Relaxed point defects in BSe3W (R3m)

Each is one defect in a periodic cell, named by the atoms that it adds and removes. Nearby atoms may have rearranged, and its site needn't be the most stable one. Unless it was free, the lattice is the bulk crystal's, which may come from another functional.

One B vacancy (B37Se114W38, charge -3), relaxed in r2SCAN+rVV10:
189
Lattice="-11.4658 -8.5112 0 1.638 -14.1853 0 -3.2759 -7.5655 20.2866" pbc="T T T"
B -0.003 -14.072 0.01
B -8.236 -8.502 0.749
B -8.211 -19.865 0.757
B -9.787 -16.995 0.843
B -9.87 -11.33 0.823
B -6.564 -5.682 0.824
B -0.005 -5.695 0.846
B -6.522 -17.005 0.873
B -3.216 -17.004 0.897
B -8.193 -14.154 0.863
B -6.573 -11.33 0.866
B 0.018 -11.263 0.869
B -4.947 -8.503 0.857
B -1.65 -8.485 0.881
B -3.298 -5.685 0.867
B -1.689 -2.888 0.868
B 1.353 -14.269 0.962
B -4.901 -14.13 0.96
B -3.306 -11.36 0.956
Se -8.32 -21.8 1.585
Se -9.788 -18.863 1.744
Se -6.574 -18.939 1.746
Se -8.235 -10.369 1.731
Se -6.622 -7.555 1.735
Se -4.892 -16.071 1.823
Se -8.174 -16.046 1.784
Se -9.856 -13.226 1.762
Se -6.605 -13.215 1.809
Se -11.529 -10.46 1.835
Se -4.954 -10.351 1.805
Se -1.641 -10.348 1.816
Se -3.309 -7.556 1.797
Se 0.023 -7.563 1.779
Se -1.636 -4.784 1.774
Se -4.954 -4.748 1.77
Se -1.619 -16.188 1.861
Se -3.374 -13.171 1.921
Se -0.113 -13.058 1.903
Se -3.278 -15.128 5.146
Se -0.004 -15.131 5.149
Se -9.829 -20.805 5.153
Se -6.558 -20.809 5.156
Se -8.189 -17.967 5.158
Se -4.914 -17.972 5.155
Se -9.832 -15.131 5.161
Se -6.555 -15.129 5.158
Se -11.47 -12.297 5.16
Se -8.195 -12.294 5.16
Se -4.922 -12.291 5.155
Se -1.646 -12.294 5.153
Se -9.831 -9.456 5.155
Se -6.555 -9.457 5.16
Se -3.279 -9.458 5.16
Se -0.001 -9.457 5.159
Se -4.917 -6.621 5.161
Se -1.642 -6.62 5.161
Se -3.277 -3.785 5.151
W -8.195 -21.75 6.833
W -9.829 -18.913 6.832
W -6.555 -18.914 6.832
W -3.277 -18.913 6.834
W -11.469 -16.075 6.836
W -8.193 -16.076 6.835
W -4.915 -16.075 6.827
W -1.642 -16.078 6.825
W -9.832 -13.239 6.836
W -6.555 -13.235 6.836
W -3.285 -13.236 6.828
W -0.004 -13.238 6.828
W -11.47 -10.401 6.828
W -8.195 -10.401 6.834
W -4.919 -10.403 6.837
W -1.641 -10.402 6.832
W -6.558 -7.564 6.834
W -3.28 -7.565 6.836
W -1.645 -4.727 6.836
Se -9.833 -20.806 8.503
Se -6.556 -20.806 8.506
Se -11.466 -17.97 8.506
Se -8.19 -17.969 8.507
Se -4.915 -17.967 8.503
Se -1.641 -17.965 8.507
Se -9.83 -15.132 8.509
Se -6.551 -15.132 8.504
Se -3.277 -15.13 8.499
Se -0.005 -15.131 8.499
Se -11.47 -12.292 8.506
Se -8.193 -12.293 8.508
Se -4.917 -12.295 8.511
Se -1.642 -12.296 8.502
Se -9.833 -9.458 8.505
Se -6.555 -9.457 8.508
Se -3.277 -9.458 8.506
Se -4.918 -6.621 8.508
Se -1.642 -6.62 8.509
Se -9.824 -24.587 11.784
Se -11.464 -21.746 11.784
Se -8.186 -21.748 11.784
Se -4.907 -21.75 11.786
Se -9.827 -18.912 11.784
Se -6.549 -18.913 11.782
Se -3.273 -18.914 11.785
Se -11.465 -16.073 11.786
Se -8.189 -16.076 11.784
Se -4.911 -16.073 11.781
Se -1.635 -16.073 11.782
Se -13.102 -13.239 11.783
Se -9.828 -13.238 11.785
Se -6.551 -13.237 11.784
Se -3.275 -13.234 11.784
Se -8.186 -10.4 11.784
Se -4.91 -10.398 11.784
Se -1.638 -10.399 11.784
Se -3.272 -7.563 11.791
W -11.461 -23.64 13.454
W -8.185 -23.64 13.456
W -9.824 -20.803 13.456
W -6.547 -20.804 13.456
W -3.272 -20.805 13.462
W -11.464 -17.967 13.455
W -8.186 -17.969 13.455
W -4.912 -17.967 13.455
W -1.633 -17.966 13.454
W -13.099 -15.129 13.463
W -9.825 -15.131 13.459
W -6.549 -15.13 13.454
W -3.272 -15.129 13.453
W -11.465 -12.294 13.458
W -8.188 -12.291 13.456
W -4.911 -12.291 13.457
W -1.635 -12.29 13.457
W -6.547 -9.457 13.458
W -3.272 -9.458 13.462
Se -11.465 -27.422 15.137
Se -9.824 -24.583 15.13
Se -11.463 -21.747 15.13
Se -8.185 -21.747 15.132
Se -4.911 -21.75 15.136
Se -13.101 -18.91 15.139
Se -9.827 -18.91 15.13
Se -6.549 -18.914 15.133
Se -3.273 -18.907 15.131
Se -11.462 -16.075 15.138
Se -8.185 -16.078 15.131
Se -4.911 -16.074 15.127
Se -1.633 -16.071 15.128
Se -9.826 -13.237 15.132
Se -6.552 -13.237 15.131
Se -3.274 -13.236 15.131
Se -8.188 -10.399 15.133
Se -4.909 -10.401 15.137
Se -3.27 -7.564 15.14
Se -3.149 -20.627 18.393
Se -12.976 -15.055 18.352
Se -3.289 -9.575 18.425
Se -13.084 -26.423 18.478
Se -9.786 -26.413 18.483
Se -11.412 -23.619 18.516
Se -13.063 -20.825 18.507
Se -9.772 -20.794 18.544
Se -11.472 -17.97 18.478
Se -8.161 -17.995 18.54
Se -9.766 -15.138 18.47
Se -6.545 -15.131 18.524
Se -3.257 -15.134 18.512
Se -8.166 -12.269 18.516
Se -4.92 -12.345 18.514
Se -6.483 -9.506 18.458
Se -8.142 -23.587 18.564
Se -4.931 -17.913 18.553
Se -6.416 -20.844 18.697
B -11.424 -27.436 19.332
B -4.625 -21.824 19.33
B -11.466 -16.034 19.327
B -13.058 -24.562 19.421
B -9.771 -24.564 19.45
B -11.44 -21.747 19.441
B -13.157 -18.9 19.391
B -9.835 -18.897 19.44
B -3.274 -18.829 19.427
B -8.17 -16.075 19.435
B -6.551 -13.258 19.443
B -3.258 -13.254 19.422
B -9.816 -13.236 19.4
B -4.857 -10.451 19.423
B -6.503 -24.558 19.466
B -8.138 -21.722 19.539
B -6.518 -18.914 19.53
B -4.914 -16.044 19.458

One B vacancy (B37Se114W38, charge -1), relaxed in r2SCAN+rVV10:
189
Lattice="-11.4658 -8.5112 0 1.638 -14.1853 0 -3.2759 -7.5655 20.2866" pbc="T T T"
B -8.205 -19.886 0.697
B 0.017 -11.373 0.704
B -11.467 -8.84 0.737
B -9.823 -17.038 0.798
B -6.558 -17.024 0.813
B -3.286 -17.012 0.849
B -4.923 -14.173 0.838
B -1.665 -14.179 0.763
B -6.543 -11.337 0.846
B -3.272 -11.337 0.798
B -8.164 -8.505 0.753
B -4.905 -8.499 0.822
B -1.628 -8.512 0.829
B -6.555 -5.666 0.799
B -8.188 -14.189 0.86
B -3.283 -5.67 0.863
B 0.001 -5.675 0.898
B -9.791 -11.386 0.995
B -1.673 -2.874 0.998
Se -8.254 -21.846 1.545
Se 0.062 -13.333 1.555
Se -9.826 -18.959 1.673
Se -6.583 -18.954 1.71
Se -3.268 -13.221 1.744
Se -1.609 -10.443 1.718
Se -6.564 -7.55 1.735
Se -8.19 -16.1 1.753
Se -4.933 -16.077 1.769
Se -1.686 -16.042 1.809
Se -6.549 -13.23 1.783
Se -8.145 -10.365 1.803
Se -4.895 -10.391 1.753
Se -3.279 -7.576 1.773
Se 0.011 -7.594 1.773
Se -4.938 -4.723 1.77
Se -9.803 -13.284 1.855
Se -1.667 -4.772 1.855
Se -11.466 -10.492 1.973
Se -9.828 -20.808 5.156
Se -6.556 -20.81 5.157
Se -8.189 -17.97 5.158
Se -4.915 -17.972 5.159
Se -9.829 -15.137 5.164
Se -6.553 -15.133 5.161
Se -3.277 -15.132 5.162
Se -0.001 -15.132 5.162
Se -11.465 -12.301 5.167
Se -8.189 -12.296 5.162
Se -4.914 -12.295 5.161
Se -1.636 -12.3 5.157
Se -9.825 -9.457 5.161
Se -6.55 -9.458 5.161
Se -3.273 -9.46 5.159
Se 0.001 -9.46 5.159
Se -4.914 -6.622 5.162
Se -1.639 -6.624 5.163
Se -3.276 -3.784 5.162
W -8.192 -21.752 6.834
W -9.827 -18.916 6.832
W -6.553 -18.917 6.832
W -3.277 -18.916 6.834
W -11.467 -16.08 6.836
W -8.19 -16.079 6.835
W -4.915 -16.079 6.834
W -1.64 -16.078 6.835
W -9.827 -13.243 6.837
W -6.552 -13.24 6.835
W -3.277 -13.24 6.834
W 0 -13.241 6.834
W -11.466 -10.404 6.833
W -8.189 -10.403 6.835
W -4.913 -10.403 6.834
W -1.637 -10.406 6.832
W -6.553 -7.567 6.833
W -3.276 -7.568 6.835
W -1.64 -4.732 6.837
Se -9.828 -20.806 8.505
Se -6.553 -20.808 8.505
Se -11.464 -17.971 8.506
Se -8.188 -17.972 8.506
Se -4.915 -17.972 8.505
Se -1.639 -17.971 8.509
Se -9.828 -15.134 8.509
Se -6.552 -15.133 8.507
Se -3.277 -15.133 8.508
Se 0.001 -15.134 8.506
Se -11.465 -12.296 8.508
Se -8.189 -12.296 8.508
Se -4.914 -12.295 8.508
Se -1.638 -12.296 8.506
Se -9.828 -9.46 8.506
Se -6.55 -9.459 8.507
Se -3.273 -9.459 8.506
Se -4.915 -6.623 8.507
Se -1.639 -6.624 8.509
Se -9.829 -24.582 11.765
Se -11.468 -21.743 11.764
Se -8.191 -21.744 11.764
Se -4.913 -21.745 11.766
Se -9.83 -18.908 11.763
Se -6.552 -18.909 11.762
Se -3.277 -18.909 11.764
Se -11.467 -16.069 11.765
Se -8.19 -16.07 11.763
Se -4.914 -16.069 11.762
Se -1.637 -16.069 11.762
Se -13.104 -13.236 11.765
Se -9.83 -13.234 11.766
Se -6.554 -13.231 11.764
Se -3.277 -13.231 11.764
Se -8.191 -10.396 11.764
Se -4.914 -10.395 11.765
Se -1.638 -10.394 11.764
Se -3.276 -7.556 11.769
W -11.466 -23.634 13.435
W -8.189 -23.635 13.436
W -9.83 -20.798 13.435
W -6.551 -20.8 13.436
W -3.277 -20.799 13.443
W -11.466 -17.961 13.435
W -8.189 -17.963 13.433
W -4.914 -17.962 13.434
W -1.638 -17.961 13.432
W -13.103 -15.126 13.443
W -9.827 -15.127 13.437
W -6.551 -15.124 13.434
W -3.275 -15.124 13.434
W -11.467 -12.288 13.438
W -8.19 -12.286 13.437
W -4.914 -12.287 13.437
W -1.639 -12.286 13.437
W -6.551 -9.451 13.436
W -3.276 -9.449 13.435
Se -11.471 -27.416 15.111
Se -9.828 -24.579 15.109
Se -11.468 -21.742 15.111
Se -8.192 -21.744 15.108
Se -4.916 -21.746 15.112
Se -13.106 -18.903 15.111
Se -9.828 -18.906 15.108
Se -6.551 -18.908 15.107
Se -3.277 -18.903 15.11
Se -11.463 -16.072 15.113
Se -8.187 -16.072 15.108
Se -4.913 -16.069 15.106
Se -1.638 -16.069 15.106
Se -9.829 -13.234 15.11
Se -6.553 -13.232 15.11
Se -3.278 -13.232 15.11
Se -8.19 -10.393 15.11
Se -4.911 -10.393 15.111
Se -3.277 -7.56 15.118
Se -3.429 -20.713 18.322
Se -12.953 -15.038 18.312
Se -13.106 -26.454 18.399
Se -9.798 -26.399 18.435
Se -4.942 -17.884 18.443
Se -9.764 -15.103 18.45
Se -11.473 -23.587 18.479
Se -8.178 -23.587 18.491
Se -4.88 -23.622 18.531
Se -9.865 -20.772 18.502
Se -6.621 -20.778 18.459
Se -11.505 -17.952 18.525
Se -8.205 -17.925 18.476
Se -6.519 -15.059 18.494
Se -3.274 -15.071 18.498
Se -8.168 -12.244 18.491
Se -13.156 -20.697 18.566
Se -4.869 -12.183 18.569
Se -3.279 -9.031 19.082
B -11.43 -27.426 19.277
B -4.941 -21.68 19.337
B -3.308 -18.916 19.284
B -11.441 -16.007 19.327
B -13.1 -24.58 19.374
B -9.81 -24.547 19.391
B -6.54 -24.548 19.425
B -11.492 -21.699 19.437
B -8.217 -21.706 19.416
B -9.844 -18.877 19.422
B -6.559 -18.881 19.374
B -8.16 -16.027 19.4
B -4.914 -16.032 19.406
B -9.816 -13.208 19.374
B -6.537 -13.177 19.439
B -3.276 -13.197 19.474
B -13.131 -18.829 19.58
B -4.889 -10.315 19.584
